Relaxed crystal structures

LiMnCoGe (F-43m), relaxed in r2SCAN:
{"group": "F-43m", "cell": {"a": 5.751}, "sites": [["Mn", "4a", 0, 0, 0], ["Co", "4c", 0.25, 0.25, 0.25], ["Li", "4d", 0.75, 0.75, 0.75], ["Ge", "4b", 0.5, 0.5, 0.5]]}
